Relaxed surfaces of In2Pd6B (Fm-3m)

Miller indices refer to the conventional cell with roughly a = 8.2 Å. A slab's termination, or an adsorbate's site, needn't be the most stable one. Unless it was free, the lattice is the bulk crystal's, which may come from another functional.

A (111) slab (2 B, 4 In and 12 Pd atoms), relaxed in RPBE:
18
Lattice="5.8804 0 0 -2.9402 5.0926 0 0 0 21.5757" pbc="T T F"
In 0 0 7.064
Pd 2.94 0.034 7.209
Pd 1.5 2.529 7.209
Pd 4.381 2.529 7.209
B 0 3.395 8.361
Pd 0 1.677 9.62
In 2.94 1.698 9.569
Pd -1.488 4.254 9.62
Pd 1.488 4.254 9.62
Pd 1.453 0.839 11.955
Pd 4.428 0.839 11.955
In 0 3.395 12.007
Pd 2.94 3.415 11.955
B 2.94 1.698 13.214
Pd -1.441 2.563 14.367
Pd 1.441 2.563 14.367
Pd 0 5.059 14.367
In 0 0 14.512

A (111) slab with C added as an adsorbate (6 B, 1 C, 12 In and 36 Pd atoms), relaxed in RPBE with the first 27 atoms held:
55
Lattice="0 10.1851 0 -8.8206 5.0926 0 0 0 21.5757" pbc="T T F"
In 0 0 5.814
In -2.94 5.093 5.814
In -5.88 10.185 5.814
Pd -4.381 2.529 5.959
Pd -1.5 2.529 5.959
Pd -5.88 5.127 5.959
Pd 0 5.127 5.959
Pd -7.321 7.622 5.959
Pd -4.44 7.622 5.959
Pd -1.441 7.622 5.959
Pd -2.94 10.219 5.959
Pd -7.38 12.714 5.959
B -5.88 3.395 7.111
B 0 3.395 7.111
B -2.94 8.488 7.111
In -2.94 1.698 8.319
In -5.88 6.79 8.319
In 0 6.79 8.319
Pd 0 1.677 8.37
Pd -7.368 4.254 8.37
Pd -4.393 4.254 8.37
Pd -1.488 4.254 8.37
Pd -2.94 6.77 8.37
Pd -7.333 9.347 8.37
Pd -4.428 9.347 8.37
Pd -1.453 9.347 8.37
Pd -5.88 11.862 8.37
Pd -1.438 0.856 10.721
Pd -2.931 3.41 10.722
In 0 3.39 10.731
Pd -7.383 5.948 10.722
Pd -4.397 5.928 10.701
Pd -1.488 5.923 10.691
Pd -5.89 8.502 10.722
Pd 0 8.512 10.706
Pd -7.333 11.016 10.691
Pd -4.424 11.02 10.701
In -5.896 3.404 10.769
In -2.925 8.497 10.769
B 0 6.8 11.945
B -5.875 6.759 11.962
B -2.946 11.851 11.962
Pd -4.412 2.59 13.12
Pd -5.946 5.052 13.129
Pd 0 5.066 13.086
Pd -1.539 7.574 13.122
Pd -4.408 7.683 13.12
Pd -2.874 10.145 13.129
Pd -7.281 12.666 13.122
Pd -1.451 2.597 13.172
In -2.999 5.118 13.229
Pd -7.37 7.689 13.172
In -5.822 10.21 13.229
In 0 9.789 13.792
C 0 1.817 14.183

A (111) slab with C added as an adsorbate (6 B, 1 C, 12 In and 36 Pd atoms), relaxed in RPBE with the first 27 atoms held:
55
Lattice="0 10.1851 0 -8.8206 5.0926 0 0 0 21.5757" pbc="T T F"
In 0 0 5.814
In -2.94 5.093 5.814
In -5.88 10.185 5.814
Pd -4.381 2.529 5.959
Pd -1.5 2.529 5.959
Pd -5.88 5.127 5.959
Pd 0 5.127 5.959
Pd -7.321 7.622 5.959
Pd -4.44 7.622 5.959
Pd -1.441 7.622 5.959
Pd -2.94 10.219 5.959
Pd -7.38 12.714 5.959
B -5.88 3.395 7.111
B 0 3.395 7.111
B -2.94 8.488 7.111
In -2.94 1.698 8.319
In -5.88 6.79 8.319
In 0 6.79 8.319
Pd 0 1.677 8.37
Pd -7.368 4.254 8.37
Pd -4.393 4.254 8.37
Pd -1.488 4.254 8.37
Pd -2.94 6.77 8.37
Pd -7.333 9.347 8.37
Pd -4.428 9.347 8.37
Pd -1.453 9.347 8.37
Pd -5.88 11.862 8.37
Pd -1.426 0.823 10.68
In -5.88 3.395 10.716
Pd -2.967 3.396 10.737
Pd -7.338 5.918 10.737
Pd -4.423 5.918 10.737
Pd -1.514 5.916 10.68
Pd -5.88 8.539 10.68
Pd -7.336 11.057 10.737
Pd -4.424 11.057 10.737
Pd -8.794 13.581 10.737
In 0 3.395 10.774
In -2.94 8.488 10.774
B -2.858 1.65 11.936
B -0.083 6.742 11.936
B -5.88 6.885 11.936
Pd -1.475 2.594 13.142
Pd -7.389 7.611 13.142
Pd -4.371 7.611 13.142
Pd -1.465 7.687 13.142
Pd -8.777 10.165 13.142
Pd -2.984 10.165 13.142
In -0.099 0.057 13.262
Pd -4.442 2.565 13.274
Pd -5.88 5.056 13.274
In -2.841 5.15 13.262
In -5.88 10.07 13.262
Pd -7.318 12.75 13.274
C -5.88 3.395 14.252

A (111) slab with C added as an adsorbate (6 B, 1 C, 12 In and 36 Pd atoms), relaxed in RPBE with the first 27 atoms held:
55
Lattice="0 10.1851 0 -8.8206 5.0926 0 0 0 21.5757" pbc="T T F"
In 0 0 5.814
In -2.94 5.093 5.814
In -5.88 10.185 5.814
Pd -4.381 2.529 5.959
Pd -1.5 2.529 5.959
Pd -5.88 5.127 5.959
Pd 0 5.127 5.959
Pd -7.321 7.622 5.959
Pd -4.44 7.622 5.959
Pd -1.441 7.622 5.959
Pd -2.94 10.219 5.959
Pd -7.38 12.714 5.959
B -5.88 3.395 7.111
B 0 3.395 7.111
B -2.94 8.488 7.111
In -2.94 1.698 8.319
In -5.88 6.79 8.319
In 0 6.79 8.319
Pd 0 1.677 8.37
Pd -7.368 4.254 8.37
Pd -4.393 4.254 8.37
Pd -1.488 4.254 8.37
Pd -2.94 6.77 8.37
Pd -7.333 9.347 8.37
Pd -4.428 9.347 8.37
Pd -1.453 9.347 8.37
Pd -5.88 11.862 8.37
In -5.879 3.394 10.744
In -0.002 3.394 10.744
Pd -7.356 5.929 10.693
Pd -4.397 5.943 10.693
Pd -1.483 5.943 10.693
Pd -5.888 8.498 10.693
In -2.94 8.49 10.744
Pd -7.345 11.022 10.693
Pd -8.813 13.591 10.693
Pd -1.442 0.833 10.755
Pd -2.94 3.427 10.755
Pd -4.438 11.018 10.755
B -2.94 1.698 11.882
B -5.88 6.79 11.976
B 0 6.79 11.976
Pd -5.822 5.03 13.097
Pd -0.059 5.03 13.097
Pd -7.434 7.619 13.097
Pd -4.385 7.721 13.097
Pd -1.495 7.721 13.097
Pd -7.267 12.712 13.097
In -8.694 5.02 13.237
In -2.94 5.238 13.237
In -6.006 10.112 13.237
Pd -4.368 2.522 13.325
Pd -1.512 2.522 13.325
Pd -2.94 10.234 13.325
C -2.94 1.698 14.386

A (111) slab (6 B, 12 In and 36 Pd atoms), relaxed in RPBE with the first 27 atoms held:
54
Lattice="0 10.1851 0 -8.8206 5.0926 0 0 0 21.5757" pbc="T T F"
In 0 0 5.814
In -2.94 5.093 5.814
In -5.88 10.185 5.814
Pd -4.381 2.529 5.959
Pd -1.5 2.529 5.959
Pd -5.88 5.127 5.959
Pd 0 5.127 5.959
Pd -7.321 7.622 5.959
Pd -4.44 7.622 5.959
Pd -1.441 7.622 5.959
Pd -2.94 10.219 5.959
Pd -7.38 12.714 5.959
B -5.88 3.395 7.111
B 0 3.395 7.111
B -2.94 8.488 7.111
In -2.94 1.698 8.319
In -5.88 6.79 8.319
In 0 6.79 8.319
Pd 0 1.677 8.37
Pd -7.368 4.254 8.37
Pd -4.393 4.254 8.37
Pd -1.488 4.254 8.37
Pd -2.94 6.77 8.37
Pd -7.333 9.347 8.37
Pd -4.428 9.347 8.37
Pd -1.453 9.347 8.37
Pd -5.88 11.862 8.37
Pd -1.454 0.839 10.705
Pd -2.94 3.414 10.707
Pd -7.367 5.931 10.705
Pd -4.393 5.93 10.707
Pd -1.487 5.931 10.706
Pd -5.88 8.506 10.707
Pd 0 8.507 10.705
Pd -7.334 11.024 10.706
Pd -4.428 11.023 10.708
In -5.88 3.394 10.764
In 0 3.396 10.765
In -2.941 8.487 10.764
B -2.941 1.697 11.969
B -5.88 6.79 11.969
B 0 6.79 11.969
Pd -4.439 2.563 13.125
Pd -1.44 2.563 13.121
Pd -5.881 5.058 13.123
Pd 0 5.06 13.124
Pd -7.381 7.656 13.121
Pd -4.381 7.655 13.124
Pd -1.501 7.656 13.121
Pd -2.939 10.151 13.123
Pd -7.319 12.749 13.121
In -2.941 5.091 13.281
In -5.88 10.184 13.281
In 0 10.181 13.281

A (111) slab with CH3 added as an adsorbate (6 B, 1 C, 3 H, 12 In and 36 Pd atoms), relaxed in RPBE with the first 27 atoms held:
58
Lattice="0 10.1851 0 -8.8206 5.0926 0 0 0 21.5757" pbc="T T F"
In 0 0 5.814
In -2.94 5.093 5.814
In -5.88 10.185 5.814
Pd -4.381 2.529 5.959
Pd -1.5 2.529 5.959
Pd -5.88 5.127 5.959
Pd 0 5.127 5.959
Pd -7.321 7.622 5.959
Pd -4.44 7.622 5.959
Pd -1.441 7.622 5.959
Pd -2.94 10.219 5.959
Pd -7.38 12.714 5.959
B -5.88 3.395 7.111
B 0 3.395 7.111
B -2.94 8.488 7.111
In -2.94 1.698 8.319
In -5.88 6.79 8.319
In 0 6.79 8.319
Pd 0 1.677 8.37
Pd -7.368 4.254 8.37
Pd -4.393 4.254 8.37
Pd -1.488 4.254 8.37
Pd -2.94 6.77 8.37
Pd -7.333 9.347 8.37
Pd -4.428 9.347 8.37
Pd -1.453 9.347 8.37
Pd -5.88 11.862 8.37
Pd -1.446 0.846 10.715
Pd -2.929 3.42 10.715
Pd -7.38 5.938 10.715
Pd -4.418 5.945 10.695
Pd -1.488 5.918 10.714
In -8.82 8.485 10.735
Pd -5.895 8.513 10.717
Pd -0.002 8.481 10.695
Pd -7.338 11.013 10.714
Pd -4.407 11.038 10.695
In -2.943 8.488 10.758
In -5.883 13.58 10.758
B -2.933 1.703 11.984
B -5.892 6.794 11.982
B -0.003 6.778 11.984
Pd -4.427 2.596 13.122
Pd -1.416 2.573 13.127
Pd 0.001 5.027 13.125
Pd -5.923 5.055 13.124
Pd -1.525 7.623 13.122
Pd -7.406 7.666 13.129
Pd -4.401 7.69 13.124
Pd -2.905 10.146 13.122
Pd -7.301 12.716 13.123
In -3.011 5.13 13.199
In -0.003 10.107 13.199
In -5.818 10.221 13.199
C -0.009 3.393 14.992
H -0.898 2.886 15.406
H -0.015 4.415 15.407
H -7.948 7.977 15.416
